Relaxed structures: I41md NbAs(001) on Pmmn RuB2(100)

8 cells of NbAs(001) on 5 of RuB2(100), with [1-10] along [010]; the film is strained by +3.3% and −4.9% in the plane and +1.4% along its normal. The learned potential PET-MAD placed the film on the substrate, for up to three pairs of terminations. DFT then relaxed up to 6 Å on each side of the interface, with the rest of the substrate held and the rest of the film rigid, and the same atoms of each slab alone.

The interface (32 As, 80 B, 32 Nb and 40 Ru atoms), relaxed in r2SCAN+rVV10:
184
Lattice="0 4.6449 0 -20.1885 0 0 0 0 35.84" pbc="T T F"
Ru -16.732 0.003 7.135
Ru -12.694 0.003 7.135
Ru -8.657 0.003 7.135
Ru -4.619 0.003 7.135
Ru -0.581 0.003 7.135
B -18.704 0.85 7.069
B -14.666 0.85 7.069
B -10.629 0.85 7.069
B -6.591 0.85 7.069
B -2.553 0.85 7.069
B -18.702 3.806 7.072
B -14.664 3.806 7.072
B -10.626 3.806 7.072
B -6.588 3.806 7.072
B -2.551 3.806 7.072
Ru -19.533 2.326 8.324
Ru -15.495 2.326 8.324
Ru -11.458 2.326 8.324
Ru -7.42 2.326 8.324
Ru -3.382 2.326 8.324
B -17.57 1.426 8.363
B -13.532 1.426 8.363
B -9.495 1.426 8.363
B -5.457 1.426 8.363
B -1.419 1.426 8.363
B -17.569 3.224 8.36
B -13.531 3.224 8.36
B -9.493 3.224 8.36
B -5.455 3.224 8.36
B -1.418 3.224 8.36
B -18.695 0.909 9.815
B -14.657 0.909 9.815
B -10.62 0.909 9.815
B -6.582 0.909 9.815
B -2.544 0.909 9.815
B -18.694 3.738 9.817
B -14.657 3.738 9.817
B -10.619 3.738 9.817
B -6.581 3.738 9.817
B -2.543 3.738 9.817
Ru -16.74 0.003 9.88
Ru -12.702 0.003 9.88
Ru -8.664 0.003 9.88
Ru -4.627 0.003 9.88
Ru -0.589 0.003 9.88
Ru -19.571 2.324 11.244
Ru -15.533 2.324 11.244
Ru -11.495 2.324 11.244
Ru -7.457 2.324 11.244
Ru -3.42 2.324 11.244
B -17.61 1.41 11.256
B -13.573 1.41 11.256
B -9.535 1.41 11.256
B -5.497 1.41 11.256
B -1.46 1.41 11.256
B -17.609 3.237 11.254
B -13.571 3.237 11.254
B -9.533 3.237 11.254
B -5.495 3.237 11.254
B -1.458 3.237 11.254
Ru -16.769 0.002 12.703
Ru -12.715 0.001 12.722
Ru -0.616 0.002 12.711
B -18.73 0.918 12.691
B -14.688 0.912 12.676
B -10.634 0.918 12.691
B -6.609 0.925 12.71
B -2.579 0.918 12.689
B -18.729 3.729 12.691
B -14.688 3.732 12.677
B -10.634 3.729 12.691
B -6.609 3.723 12.711
B -2.579 3.73 12.689
Ru -8.677 0.002 12.751
Ru -4.655 0.001 12.751
Ru -15.584 2.319 14.035
Ru -11.509 2.324 14
B -17.649 1.405 14.144
B -13.601 1.421 14.112
B -1.483 1.412 14.127
Ru -19.599 2.324 14.089
Ru -7.478 2.323 14.081
Ru -3.445 2.324 14.073
B -17.647 3.241 14.145
B -13.604 3.226 14.112
B -1.483 3.236 14.126
B -9.564 1.411 14.175
B -5.535 1.406 14.181
B -9.562 3.241 14.175
B -5.535 3.245 14.182
B -14.764 0.893 15.502
B -14.763 3.745 15.505
Ru -12.808 0 15.632
Ru -0.634 0.001 15.587
B -18.747 0.93 15.613
B -10.716 0.913 15.579
B -2.602 0.914 15.56
B -18.746 3.716 15.617
B -10.712 3.737 15.576
B -2.604 3.735 15.562
Ru -16.795 4.641 15.572
Ru -8.753 0.008 15.737
Ru -4.673 0.007 15.679
B -6.664 0.925 15.652
B -6.665 3.722 15.655
Ru -11.764 2.326 16.702
Ru -15.633 2.324 16.795
B -13.737 1.442 16.897
B -1.52 1.381 16.936
Ru -19.681 2.324 16.924
Ru -7.666 2.329 16.901
Ru -3.484 2.332 16.876
B -13.734 3.189 16.902
B -1.51 3.264 16.932
B -17.74 1.303 17.111
B -9.75 1.417 17.123
B -5.544 1.395 17.107
B -9.745 3.228 17.116
B -17.73 3.336 17.12
B -5.546 3.254 17.108
Nb -4.223 4.622 18.69
Nb -14.057 4.641 18.769
Nb -19.006 0.024 18.853
Nb -8.937 4.61 18.869
Nb -11.26 2.305 19.026
Nb -1.489 2.316 19.001
Nb -16.744 2.308 19.064
Nb -6.402 2.325 19.076
As -13.975 2.317 19.897
As -3.922 2.315 19.943
As -11.513 4.625 19.934
As -1.428 4.641 19.902
As -6.497 0.003 20.019
As -19.194 2.35 19.972
As -8.871 2.292 20.028
As -16.51 4.633 19.969
Nb -0.172 1.141 21.915
Nb -15.28 1.186 21.918
Nb -10.238 1.15 21.94
Nb -5.196 1.161 21.949
Nb -17.821 3.486 21.938
Nb -12.762 3.472 21.915
Nb -2.669 3.463 21.917
Nb -7.704 3.479 21.983
As -2.678 1.142 22.939
As -17.813 1.165 22.94
As -12.764 1.154 22.936
As -15.284 3.499 22.937
As -10.251 3.473 22.947
As -0.155 3.47 22.944
As -7.713 1.156 22.97
As -5.178 3.479 22.952
Nb -19.074 2.317 24.912
Nb -14.027 2.317 24.912
Nb -8.98 2.317 24.912
Nb -3.933 2.317 24.912
Nb -16.55 4.639 24.912
Nb -11.503 4.639 24.912
Nb -6.456 4.639 24.912
Nb -1.409 4.639 24.912
As -16.55 2.317 25.919
As -11.502 2.317 25.919
As -6.455 2.317 25.919
As -1.408 2.317 25.919
As -19.073 4.639 25.919
As -14.026 4.639 25.919
As -8.979 4.639 25.919
As -3.932 4.639 25.919
Nb -17.81 1.159 27.902
Nb -12.763 1.159 27.902
Nb -7.716 1.159 27.902
Nb -2.669 1.159 27.902
Nb -15.286 3.482 27.902
Nb -10.239 3.482 27.902
Nb -5.192 3.482 27.902
Nb -0.145 3.482 27.902
As -15.288 1.158 28.881
As -10.241 1.158 28.881
As -5.194 1.158 28.881
As -0.146 1.158 28.881
As -17.811 3.48 28.881
As -12.764 3.48 28.881
As -7.717 3.48 28.881
As -2.67 3.48 28.881

The strained slab of I41md NbAs(001) alone (32 As and 32 Nb atoms), relaxed in r2SCAN+rVV10:
64
Lattice="0 4.6449 0 -20.1885 0 0 0 0 23.04" pbc="T T F"
Nb -16.289 2.344 6.588
Nb -11.242 2.344 6.589
Nb -6.195 2.343 6.589
Nb -1.147 2.344 6.588
Nb -19.263 4.624 6.588
Nb -14.215 4.624 6.588
Nb -9.168 4.624 6.588
Nb -4.121 4.623 6.587
As -16.667 0.023 7.425
As -11.62 0.023 7.425
As -6.573 0.022 7.425
As -1.526 0.023 7.425
As -18.884 2.3 7.425
As -13.837 2.3 7.425
As -8.79 2.3 7.425
As -3.743 2.3 7.425
Nb -15.252 1.161 9.386
Nb -10.205 1.161 9.386
Nb -5.158 1.161 9.385
Nb -0.111 1.161 9.385
Nb -17.775 3.483 9.428
Nb -12.728 3.484 9.428
Nb -7.681 3.483 9.429
Nb -2.634 3.483 9.428
As -17.776 1.161 10.429
As -12.728 1.161 10.429
As -7.681 1.161 10.429
As -2.634 1.161 10.429
As -15.252 3.484 10.41
As -10.205 3.484 10.41
As -5.157 3.484 10.41
As -0.11 3.484 10.41
Nb -16.513 0 12.381
Nb -11.466 0 12.381
Nb -6.419 0 12.381
Nb -1.372 0 12.381
Nb -19.037 2.323 12.381
Nb -13.99 2.323 12.381
Nb -8.943 2.323 12.381
Nb -3.895 2.323 12.381
As -19.036 0 13.388
As -13.989 0 13.388
As -8.942 0 13.388
As -3.894 0 13.388
As -16.512 2.323 13.388
As -11.465 2.323 13.388
As -6.418 2.323 13.388
As -1.371 2.323 13.388
Nb -17.773 1.165 15.371
Nb -12.725 1.165 15.371
Nb -7.678 1.165 15.371
Nb -2.631 1.165 15.371
Nb -15.249 3.488 15.371
Nb -10.202 3.488 15.371
Nb -5.155 3.488 15.371
Nb -0.108 3.488 15.371
As -15.251 1.164 16.35
As -10.204 1.164 16.35
As -5.156 1.164 16.35
As -0.109 1.164 16.35
As -17.774 3.486 16.35
As -12.727 3.486 16.35
As -7.68 3.486 16.35
As -2.633 3.486 16.35
